Relaxed structures: Hf3Tl on amorphous ZrO2

The learned potential PET-MAD made the oxide and the electrode by melting and quenching. DFT then relaxed the atoms toward forces of 0.1 eV/Å.

A periodic stack of oxide and electrode (Hf38O84Tl13Zr42), relaxed in r2SCAN:
177
Lattice="10.5 0 0 0 10.5 0 0 0 25.4348" pbc="T T T"
Zr 6.348 8.326 0.013
Zr 7.684 1.65 0.105
Zr 3.843 10.448 0.201
Zr 3.466 3.253 0.614
O 6.781 10.352 0.69
O 7.221 3.725 0.763
O 9.913 4.839 0.897
Zr 9.386 6.768 1.044
O 9.533 2.33 1.082
O 5.735 6.513 1.07
O 1.638 2.558 1.21
O 4.589 8.772 1.157
O 2.035 10.177 1.2
O 7.88 8.215 1.526
O 4.385 1.504 1.593
O 2.308 7.259 1.623
O 10.141 10.358 1.792
O 3.783 4.702 2.039
Zr 4.1 6.979 2.271
O 7.478 1.578 2.421
Zr 8.563 3.761 2.372
Zr 8.122 9.986 2.359
Zr 0.744 1.583 2.638
Zr 1.454 8.777 2.641
O 10.284 7.659 2.666
O 8.481 5.824 2.791
Zr 5.515 1.187 3.337
O 10.231 3.115 3.442
O 6.37 9.794 3.511
O 3.259 8.43 3.659
O 2.358 2.609 3.833
O 1.31 10.437 3.939
O 5.483 3.102 3.965
Zr 3.67 4.25 4.043
O 4.796 6.12 4.203
Zr 9.088 7.087 4.302
O 8.888 9.387 4.262
O 8.06 3.718 4.446
O 2.225 5.547 4.423
O 4.006 0.633 4.791
O 6.698 1.104 5.247
O 0.518 8.031 5.233
O 7.337 7.428 5.299
O 9.911 5.613 5.38
Zr 9.902 3.481 5.486
Zr 3.429 9.248 5.454
Zr 7.107 9.607 5.471
O 0.261 1.575 5.558
Zr 2.422 1.755 5.659
Zr 6.725 3.047 5.721
Zr 0.066 9.995 5.8
O 3.819 3.257 6.024
Zr 1.347 6.201 6.01
Zr 5.39 6.711 6.018
O 5.307 8.852 6.108
O 1.148 3.972 6.449
O 5.987 4.779 6.505
O 3.182 7.414 6.51
O 2.082 10.351 6.472
O 8.704 10.076 6.694
O 8.532 3.106 6.96
Hf 4.471 4.09 7.766
Hf 1.519 3.942 8.427
Hf 3.045 6.67 8.53
Tl 8.144 6.881 8.56
Tl 6.197 1.443 8.693
Tl 0.57 8.558 8.748
Hf 8.643 10.316 8.695
Hf 9.03 3.019 8.953
Tl 3.423 9.548 9.605
Hf 0.648 0.82 9.679
Tl 3.433 2.109 9.757
Tl 5.61 5.657 9.941
Hf 0.164 5.972 9.933
Tl 6.907 8.947 10.503
Hf 2.889 5.195 11.199
Hf 6.189 2.98 11.275
Tl 0.394 3.278 11.343
Hf 8.507 1.122 11.494
Hf 1.897 7.918 11.738
Hf 4.899 0.227 11.77
Hf 7.944 6.163 11.766
Hf 9.64 8.918 11.766
Hf 4.849 7.608 12.037
Hf 1.195 0.446 12.653
Hf 3.391 2.641 12.716
Hf 0.239 5.768 13.007
Hf 5.597 4.918 13.193
Hf 8.441 3.583 13.417
Hf 6.997 9.239 13.708
Hf 5.882 1.734 14.148
Hf 2.991 6.547 14.138
Hf 3.744 9.312 14.104
Hf 9.274 0.521 14.305
Hf 0.713 2.978 14.362
Hf 0.635 8.576 14.583
Hf 8.487 6.712 14.699
Hf 2.721 1.074 15.265
Hf 3.596 3.861 15.274
Hf 5.548 7.139 15.441
Tl 6.588 4.089 15.874
Tl 0.869 5.918 16.06
Tl 5.37 9.965 16.536
Hf 9.548 3.824 16.746
Hf 8.314 9.039 16.728
Hf 7.785 1.417 16.787
Tl 0.211 0.611 17.012
Hf 2.847 8.23 17.088
Hf 1.892 3.095 17.51
Tl 7.663 6.176 17.507
Hf 4.88 2.213 17.576
Hf 4.309 5.433 17.857
O 2.641 6.625 18.388
O 6.784 1.697 18.68
O 5.332 3.848 18.828
O 8.22 8.739 18.806
Zr 0.758 5.422 19.134
O 2.704 8.964 19.199
O 3.829 1.828 19.316
Zr 7.346 3.681 19.296
Zr 7.743 0.03 19.601
O 1.648 3.121 19.556
O 0.064 7.342 19.716
Zr 10.263 2.434 19.816
O 4.65 5.95 19.925
O 5.813 9.99 20.119
Zr 3.84 10.45 20.091
Zr 3.597 3.772 20.236
O 9.769 0.415 20.263
Zr 8.468 7.096 20.258
Zr 3.096 7.206 20.395
O 10.011 4.541 20.458
O 2.096 5.338 20.736
O 7.432 5.271 20.66
Zr 0.491 9.175 20.813
O 8.37 2.711 20.931
O 1.993 0.146 21.097
O 6.683 7.682 21.352
O 9.068 8.716 21.352
O 5.279 3.808 21.491
O 4.16 8.689 21.546
O 7.51 0.364 21.763
O 0.341 2.109 21.904
Zr 5.803 5.926 21.904
O 1.724 7.904 21.86
O 4.389 0.873 22.028
Zr 8.88 4.351 22.243
O 9.099 6.415 22.223
Zr 6.021 9.571 22.233
O 2.902 3.186 22.285
O 3.759 6.211 22.267
Zr 9.22 1.065 22.638
Zr 2.135 1.302 22.755
O 10.476 9.826 22.928
Zr 2.049 5.147 23.029
Zr 5.017 2.579 23.075
O 7.019 4.748 23.177
O 0.11 4.683 23.365
Zr 3.364 8.013 23.423
Zr 9.109 8.034 23.361
O 7.391 8.918 23.691
O 8.938 2.812 23.831
O 5.47 6.918 23.905
O 6.477 1.667 23.976
O 4.917 9.45 24.116
O 2.376 9.805 24.13
O 0.838 1.495 24.337
O 2.225 6.689 24.258
O 3.595 1.694 24.476
O 4.792 4.033 24.637
O 9.011 0.347 24.66
O 2.118 4.062 24.758
O 8.023 6.67 24.922
Zr 0.175 3.379 25.075
Zr 6.398 5.232 25.073
O 10.264 8.155 25.125
Zr 0.433 10.13 25.112

A periodic stack of oxide and electrode (Hf38O84Tl13Zr42), relaxed in r2SCAN:
177
Lattice="10.5 0 0 0 10.5 0 0 0 25.375" pbc="T T T"
O 9.352 4.016 0.21
O 1.059 0.301 0.328
Zr 8.052 2.3 0.289
O 4.122 2.779 0.281
Zr 1.678 5.449 0.315
Zr 4.385 8.057 0.322
O 4.547 10.08 0.318
O 8.792 0.38 0.683
Zr 2.151 2.001 0.66
O 6.692 8.331 0.665
O 6.309 1.244 0.869
O 6.89 4.116 0.955
O 5.141 6.046 0.967
O 8.233 6.457 1.129
O 2.783 6.983 1.272
Zr 4.986 3.949 1.668
O 2.488 4.099 1.74
O 0.312 5.833 1.878
O 9.482 8.762 1.928
O 3.296 0.973 2.075
Zr 8.987 4.729 2.102
Zr 10.058 0.42 2.234
Zr 5.177 0.206 2.253
O 8.845 2.446 2.268
O 4.497 8.647 2.374
O 0.999 1.877 2.518
Zr 7.517 8.002 2.649
O 5.352 2.392 2.953
Zr 3.997 6.831 3.127
Zr 0.205 7.568 3.169
O 6.835 9.886 3.248
O 1.046 9.665 3.293
O 4.402 4.813 3.493
O 8.883 6.489 3.504
O 6.062 6.831 3.478
Zr 1.718 4.307 3.661
Zr 2.278 0.769 3.799
O 7.526 4.188 3.808
O 1.958 6.429 3.805
O 10.254 4.017 3.864
O 9.181 0.592 4.119
O 4.11 0.079 4.423
Zr 8.727 2.579 4.436
O 2.966 2.838 4.396
Zr 5.222 3.135 4.817
Zr 7.263 5.936 4.826
O 6.877 1.795 5.111
O 7.733 8.122 5.065
O 3.831 7.478 5.151
Zr 7.458 10.223 5.21
O 0.143 7.61 5.258
O 1.394 1.397 5.578
O 1.933 4.788 5.824
O 5.946 4.748 6.012
Zr 1.936 6.929 5.97
Zr 4.141 9.297 5.987
O 9.396 2.354 6.393
O 4.304 2.33 6.497
O 8.952 9.881 6.549
Hf 2.325 2.929 6.58
O 8.206 5.957 6.627
O 2.157 9.035 6.61
Zr 9.149 7.829 6.736
O 6.017 9.718 6.653
Zr 0.102 0.587 6.871
Hf 6.626 5.544 7.863
Hf 4.541 1.514 8.307
Hf 9.588 3.213 8.261
Tl 0.504 6.108 8.511
Hf 2.522 9.433 8.625
Hf 5.684 9.219 8.698
Tl 4.035 6.837 9.231
Hf 1.367 1.621 9.399
Tl 7.184 1.363 9.456
Tl 8.093 7.524 9.495
Tl 3.41 3.881 9.587
Tl 9.977 9.741 9.601
Hf 7.686 4.207 10.334
Hf 0.241 4.455 10.827
Tl 3.85 0.413 10.86
Tl 1.394 7.324 11.201
Hf 9.403 1.771 11.392
Hf 6.253 6.607 11.497
Hf 6.96 9.755 11.604
Hf 5.328 2.923 11.985
Hf 3.523 5.265 12.177
Hf 3.992 8.329 12.159
Hf 0.957 10.112 12.163
Hf 2.082 2.613 12.284
Hf 9.196 7.474 12.384
Hf 8.793 4.375 12.984
Hf 4.813 0.428 13.677
Hf 6.124 5.022 14.114
Hf 0.885 5.121 14.143
Hf 6.314 8.36 14.119
Hf 8.932 9.922 14.12
Hf 7.308 2.016 14.221
Hf 10.297 2.092 14.291
Hf 3.652 3.244 14.644
Tl 2.136 0.312 14.696
Tl 3.594 6.706 14.756
Hf 0.768 8.182 15.025
Hf 8.605 6.828 15.103
Hf 8.55 4.171 15.822
Hf 5.92 10.37 16.53
Tl 0.882 3.244 16.764
Hf 5.883 6.48 16.846
Hf 5.88 3.05 16.855
Hf 8.6 8.892 16.965
Hf 8.592 1.387 17.08
Hf 3.023 5.152 17.2
Tl 3.349 1.375 17.318
Tl 3.184 8.391 17.327
Hf 0.754 10.296 17.355
Hf 10.473 6.643 17.649
O 7.958 3.409 17.709
O 6.877 9.725 18.505
O 6.408 6.652 18.809
O 9.011 7.981 18.807
O 5.637 3.085 18.979
O 9.522 5.353 19.088
O 3.101 4.806 19.209
O 8.374 1.431 19.313
Zr 6.237 1.088 19.381
Zr 5.253 8.453 19.408
Zr 5.157 4.969 19.523
O 0.686 10.21 19.48
O 1.03 7.059 19.629
Zr 8.644 3.533 19.668
O 0.168 3.131 19.842
Zr 1.189 4.998 19.919
Zr 9.009 9.876 19.913
O 4.628 10.458 20.119
Zr 8.249 6.677 20.271
Zr 2.018 8.675 20.279
O 7.145 4.799 20.473
Zr 0.926 1.559 20.91
O 3.91 7.917 20.975
O 2.779 2.445 21.101
O 6.583 7.642 21.063
O 7.312 10.201 21.116
O 6.13 1.97 21.32
O 9.197 8.244 21.319
O 9.794 0.57 21.589
Zr 4.068 0.991 21.741
O 8.429 3.122 21.797
O 4.804 5.184 21.75
O 2.153 5.292 21.757
O 9.546 5.622 21.762
O 2.17 10.414 21.779
O 1.522 7.872 22.232
Zr 6.278 3.832 22.319
O 0.702 2.994 22.419
Zr 7.995 1.189 22.453
Zr 3.424 6.786 22.616
Zr 6.596 8.726 22.724
Zr 10.162 7.265 22.847
O 4.484 2.773 23.011
Zr 2.61 3.688 22.979
O 5.17 10.303 23.007
Zr 9.682 4.001 23.45
O 7.439 4.823 23.649
O 5.351 7.366 23.835
O 8.072 7.504 23.818
O 7.753 10.089 23.766
O 6.75 2.231 23.887
Zr 1.694 9.856 23.917
O 2.871 1.115 24.04
O 9.237 2.062 23.998
O 3.14 5.419 24.163
O 0.241 5.799 24.177
O 2.958 8.374 24.227
O 10.411 8.84 24.243
Zr 5.06 1.256 24.605
O 1.487 3.514 24.772
Zr 6.864 6.117 25.131
Zr 8.611 8.999 25.286

A periodic stack of oxide and electrode (Hf38O84Tl13Zr42), relaxed in r2SCAN:
177
Lattice="10.5 0 0 0 10.5 0 0 0 25.2274" pbc="T T T"
Zr 9.029 9.111 0.026
Zr 4.24 7.346 0.077
O 4.606 2.5 0.325
Zr 7.136 5.679 0.431
O 2.632 0.128 0.456
Zr 10.063 4.064 0.476
O 5.257 9.102 0.463
O 8.631 2.361 0.688
O 1.501 2.717 0.727
O 0.052 0.106 0.826
O 1.038 5.23 0.946
O 7.828 7.662 0.953
Zr 6.604 2.23 1.259
O 2.624 7.826 1.305
O 5.42 6.384 1.435
O 10.357 8.264 1.417
O 8.102 10.154 1.641
O 8.771 5.266 1.79
Zr 1.58 9.508 1.882
O 6.528 4.16 2.036
O 3.414 4.347 1.997
O 5.53 0.707 2.057
Zr 6.39 9.076 2.231
Zr 9.517 1.119 2.39
Zr 1.981 6.107 2.437
O 10.128 3.136 2.581
Zr 1.908 2.871 2.774
Zr 9.107 7.202 2.76
O 1.072 0.949 2.937
O 7.713 2.012 3.153
Zr 5.04 5.148 3.242
O 4.546 9.157 3.287
Zr 8.318 4.005 3.445
O 7.048 7.5 3.406
O 3.719 6.621 3.453
O 0.571 6.966 3.508
O 3.4 1.846 3.607
O 1.54 4.535 3.855
O 1.906 9.269 3.906
Zr 4.774 0.548 4.078
O 6.787 10.073 4.169
O 9.089 5.656 4.334
O 9.631 0.574 4.394
O 9.197 8.414 4.38
O 6.595 4.604 4.66
O 4.038 4.413 4.896
Zr 3.591 8.095 4.877
Zr 1.107 0.379 5.128
Zr 7.855 1.109 5.302
O 5.84 1.867 5.316
O 8.799 3.125 5.426
Zr 7.252 8.35 5.387
Zr 0.079 7.377 5.553
O 5.364 7.691 5.649
O 2.16 6.763 5.655
O 3.7 10.116 5.706
O 1.5 2.467 5.753
Zr 2.043 4.632 5.843
Zr 5.356 3.595 6.227
Zr 8.424 5.125 6.287
O 0.543 9.225 6.308
O 8.489 7.142 6.481
O 0.08 5.463 6.603
O 7.439 10.01 6.644
O 3.496 3.85 7.246
Hf 9.735 2.346 7.279
O 6.779 4.523 7.339
Hf 2.111 2.137 7.801
Hf 3.645 10.154 7.754
Hf 0.509 10.085 8.172
Hf 7.877 0.287 8.448
Hf 0.201 4.816 8.652
Tl 5.507 6.793 8.896
Hf 7.652 3.6 8.975
Hf 3.293 4.93 8.995
Tl 2.204 7.779 9.153
Tl 5.028 2.046 9.368
Tl 9.448 7.595 9.535
Tl 5.555 9.555 9.883
Hf 10.003 1.921 10.144
Hf 2.805 0.187 10.69
Tl 2.008 3.12 10.838
Hf 5.531 4.837 11.166
Hf 9.136 5.035 11.33
Hf 1.57 5.847 11.458
Hf 7.146 7.525 11.471
Tl 8.806 10.12 11.565
Hf 3.938 7.705 11.709
Tl 7.537 2.507 11.978
Hf 0.89 8.661 12.002
Hf 4.303 2.148 12.491
Hf 6.035 10.166 12.82
Hf 0.981 1.146 12.901
Hf 7.103 5.557 13.586
Hf 3.186 9.848 13.593
Tl 4.165 4.921 13.744
Hf 1.48 3.877 13.869
Hf 10.02 6.235 13.858
Hf 2.181 6.913 14.413
Hf 5.111 7.779 14.457
Hf 7.985 8.398 14.482
Hf 8.7 0.742 14.6
Hf 9.186 3.575 14.646
Hf 6.351 2.76 14.71
Tl 0.499 9.321 14.978
Tl 3.467 1.805 15.396
Hf 6.074 10.419 15.773
Hf 0.698 1.466 16.504
Hf 7.416 5.244 16.486
Hf 0.693 4.804 16.601
Hf 3.94 5.614 16.728
Hf 3.234 8.663 16.671
Tl 9.664 7.219 16.92
Hf 6.169 7.803 17.102
Hf 8.358 2.336 17.228
Hf 8.811 9.928 17.319
Tl 5.341 3.003 17.541
O 0.202 10.105 18.237
O 1.821 1.8 18.324
O 4.616 9.433 18.289
O 2.224 8.135 18.424
O 7.717 5.406 18.539
Zr 3.631 0.775 18.746
O 0.657 4.586 18.672
O 3.737 5.633 18.878
O 8.126 0.484 19.049
Zr 2.442 3.797 19.18
O 6.012 7.457 19.177
O 8.873 2.921 19.315
Zr 5.826 5.399 19.363
Zr 10.303 1.246 19.528
Zr 0.551 8.38 19.485
Zr 9.418 5.081 19.551
Zr 3.891 7.686 19.565
Zr 6.446 9.631 19.554
O 5.586 0.94 19.983
O 2.751 10.354 20.25
Zr 7.178 2.157 20.429
O 10.039 6.872 20.531
O 1.022 2.525 20.566
O 6.68 4.142 20.652
O 10.409 9.86 20.718
O 4.954 8.89 21.04
O 2.499 4.579 21.095
O 2.414 7.667 21.136
O 7.588 8.901 21.072
O 4.954 6.157 21.348
O 9.626 4.454 21.552
O 8.652 1.242 21.667
Zr 3.089 9.585 22.083
Zr 0.94 3.637 22.187
O 7.578 6.297 22.188
Zr 9.054 9.724 22.194
O 6.665 2.573 22.425
Zr 3.105 6.048 22.488
Zr 6.242 7.889 22.464
Zr 6.159 4.605 22.661
Zr 9.627 6.292 22.675
O 1.085 5.573 22.973
O 1.483 10.337 23.07
O 4.33 0.2 23.166
O 4.279 4.292 23.162
O 3.964 7.932 23.304
O 9.887 8.211 23.405
O 2.195 2.645 23.548
O 7.443 8.99 23.639
Zr 8.11 2.037 23.724
O 10.151 2.873 23.868
O 9.349 0.328 23.963
O 5.954 6.439 24.111
Zr 0.993 1.109 24.45
O 7.022 3.929 24.526
O 9.106 5.506 24.503
O 3.136 5.801 24.654
O 6.659 1.081 24.783
Zr 4.612 0.443 25.041
Zr 3.188 3.774 24.991
